Relaxed structures: Fm-3m SrO(100) on P42/nmc HfO2(100)

4 cells of SrO(100) on 3 of HfO2(100), with [001] along [001]; the film is strained by +3.8% and +0.1% in the plane and −0.7% along its normal. The learned potential PET-MAD placed the film on the substrate, for up to three pairs of terminations. DFT then relaxed up to 6 Å on each side of the interface, with the rest of the substrate held and the rest of the film rigid, and the same atoms of each slab alone.

The interface (33 Hf, 94 O and 28 Sr atoms), relaxed in r2SCAN+rVV10:
155
Lattice="0 5.1523 0 -10.6927 0 0 0 0 50.4" pbc="T T F"
O -8.911 0.911 7.242
O -5.347 0.911 7.242
O -1.782 0.911 7.242
O -8.912 3.343 7.308
O -5.348 3.343 7.308
O -1.783 3.343 7.308
Hf -7.129 2.046 7.582
Hf -3.565 2.046 7.582
Hf -0.001 2.046 7.582
Hf -8.91 4.676 8.847
Hf -5.346 4.676 8.847
Hf -1.782 4.676 8.847
O -10.692 0.693 9.094
O -7.127 0.693 9.094
O -3.563 0.693 9.094
O -7.129 3.313 9.141
O -3.565 3.313 9.141
O -0.001 3.313 9.141
O -8.912 4.135 10.907
O -5.348 4.135 10.907
O -1.784 4.135 10.907
O -8.91 1.568 11.063
O -5.346 1.568 11.063
O -1.782 1.568 11.063
Hf -10.691 2.522 11.074
Hf -7.126 2.522 11.074
Hf -3.562 2.522 11.074
Hf -8.911 0 12.747
Hf -5.346 0 12.747
Hf -1.782 0 12.747
O -7.128 1.038 12.747
O -3.564 1.038 12.747
O 0 1.038 12.747
O -7.128 3.615 12.747
O -3.564 3.615 12.747
O 0 3.615 12.747
O -8.911 1.538 14.529
O -5.346 1.538 14.529
O -1.782 1.538 14.529
Hf -7.128 2.576 14.529
Hf -3.564 2.576 14.529
Hf 0 2.576 14.529
O -8.911 4.114 14.529
O -5.346 4.114 14.529
O -1.782 4.114 14.529
Hf -8.911 0 16.311
Hf -5.346 0 16.311
Hf -1.782 0 16.311
O -7.128 1.038 16.311
O -3.564 1.038 16.311
O 0 1.038 16.311
O -7.128 3.615 16.311
O -3.564 3.615 16.311
O 0 3.615 16.311
O -8.911 1.538 18.093
O -5.346 1.538 18.093
O -1.782 1.538 18.093
Hf -7.128 2.576 18.093
Hf -3.564 2.576 18.093
Hf 0 2.576 18.093
O -8.911 4.114 18.093
O -5.346 4.114 18.093
O -1.782 4.114 18.093
Hf -8.911 0 19.875
Hf -5.346 0 19.875
Hf -1.782 0 19.875
O -7.128 1.038 19.875
O -3.564 1.038 19.875
O 0 1.038 19.875
O -7.128 3.615 19.875
O -3.564 3.615 19.875
O 0 3.615 19.875
Hf -3.568 2.472 21.528
O -8.914 1.559 21.6
O -5.381 1.551 21.596
O -1.754 1.582 21.558
Hf -10.674 2.561 21.592
Hf -7.159 2.553 21.598
O -8.909 4.137 21.749
O -5.394 4.117 21.669
O -1.716 4.15 21.684
O -3.549 0.8 23.302
O -3.549 3.44 23.344
O -7.108 3.363 23.539
O -0.032 3.357 23.537
O -7.131 0.731 23.637
O -0.005 0.732 23.641
Hf -5.369 4.764 23.635
Hf -1.759 4.748 23.686
Hf -8.91 4.748 23.835
Hf -3.564 2.124 24.818
Hf -7.062 2.128 25.22
Hf -0.051 2.128 25.204
O -5.231 3.474 25.249
O -5.202 0.95 25.297
O -1.918 0.957 25.339
O -1.875 3.453 25.299
O -8.944 3.443 25.397
O -8.916 1.006 25.46
O -6.576 2.172 27.249
O -0.476 2.157 27.342
Sr -5.816 4.721 27.426
Sr -0.607 4.722 27.538
Sr -2.989 2.153 27.898
Sr -8.816 2.156 27.985
O -3.387 4.713 28.012
O -9.006 4.731 28.186
O -3.235 2.148 30.303
Sr -6.027 2.151 30.386
Sr -8.623 4.728 30.431
O -5.967 4.728 30.374
Sr -3.315 4.726 30.398
O -0.727 4.726 30.425
O -8.627 2.151 30.492
Sr -0.578 2.15 30.483
Sr -8.654 2.151 32.958
O -5.981 2.151 32.958
Sr -3.308 2.151 32.958
O -0.634 2.151 32.958
O -8.654 4.727 32.958
Sr -5.981 4.727 32.958
O -3.308 4.727 32.958
Sr -0.634 4.727 32.958
O -8.654 2.151 35.513
Sr -5.981 2.151 35.513
O -3.308 2.151 35.513
Sr -0.634 2.151 35.513
Sr -8.654 4.727 35.513
O -5.981 4.727 35.513
Sr -3.308 4.727 35.513
O -0.634 4.727 35.513
Sr -8.654 2.151 38.069
O -5.981 2.151 38.069
Sr -3.308 2.151 38.069
O -0.634 2.151 38.069
O -8.654 4.727 38.069
Sr -5.981 4.727 38.069
O -3.308 4.727 38.069
Sr -0.634 4.727 38.069
O -8.66 2.149 40.629
O -3.314 2.149 40.629
Sr -5.977 2.151 40.626
Sr -0.631 2.151 40.626
Sr -8.65 4.727 40.626
O -5.987 4.725 40.629
Sr -3.304 4.727 40.626
O -0.641 4.725 40.629
Sr -8.656 2.148 43.145
O -5.982 2.143 43.085
Sr -3.309 2.148 43.145
O -0.636 2.143 43.085
O -8.655 4.719 43.085
Sr -5.982 4.724 43.145
O -3.309 4.719 43.085
Sr -0.636 4.724 43.145

The strained slab of Fm-3m SrO(100) alone (28 O and 28 Sr atoms), relaxed in r2SCAN+rVV10:
56
Lattice="0 5.1523 0 -10.6927 0 0 0 0 28.8" pbc="T T F"
Sr -8.654 2.153 6.779
O -5.98 2.15 6.833
Sr -3.308 2.153 6.779
O -0.634 2.15 6.833
O -8.653 4.726 6.833
Sr -5.981 4.729 6.779
O -3.307 4.726 6.833
Sr -0.635 4.729 6.779
O -8.654 2.152 9.272
Sr -5.981 2.153 9.298
O -3.308 2.152 9.272
Sr -0.634 2.153 9.298
Sr -8.654 4.729 9.298
O -5.981 4.729 9.272
Sr -3.308 4.729 9.298
O -0.635 4.729 9.272
Sr -8.653 2.154 11.845
O -5.98 2.154 11.845
Sr -3.307 2.154 11.845
O -0.634 2.154 11.845
O -8.653 4.73 11.845
Sr -5.98 4.73 11.845
O -3.307 4.73 11.845
Sr -0.634 4.73 11.845
O -8.653 2.154 14.4
Sr -5.98 2.154 14.4
O -3.307 2.154 14.4
Sr -0.634 2.154 14.4
Sr -8.653 4.73 14.4
O -5.98 4.73 14.4
Sr -3.307 4.73 14.4
O -0.634 4.73 14.4
Sr -8.653 2.154 16.956
O -5.98 2.154 16.956
Sr -3.307 2.154 16.956
O -0.634 2.154 16.956
O -8.653 4.73 16.956
Sr -5.98 4.73 16.956
O -3.307 4.73 16.956
Sr -0.634 4.73 16.956
O -8.66 2.152 19.515
Sr -5.977 2.154 19.512
O -3.313 2.152 19.515
Sr -0.63 2.154 19.512
Sr -8.65 4.73 19.512
O -5.986 4.728 19.515
Sr -3.303 4.73 19.512
O -0.64 4.728 19.515
O -5.982 2.146 21.972
O -0.635 2.146 21.972
Sr -8.655 2.151 22.032
Sr -3.309 2.151 22.032
O -8.655 4.722 21.972
Sr -5.982 4.727 22.032
O -3.308 4.722 21.972
Sr -0.636 4.727 22.032
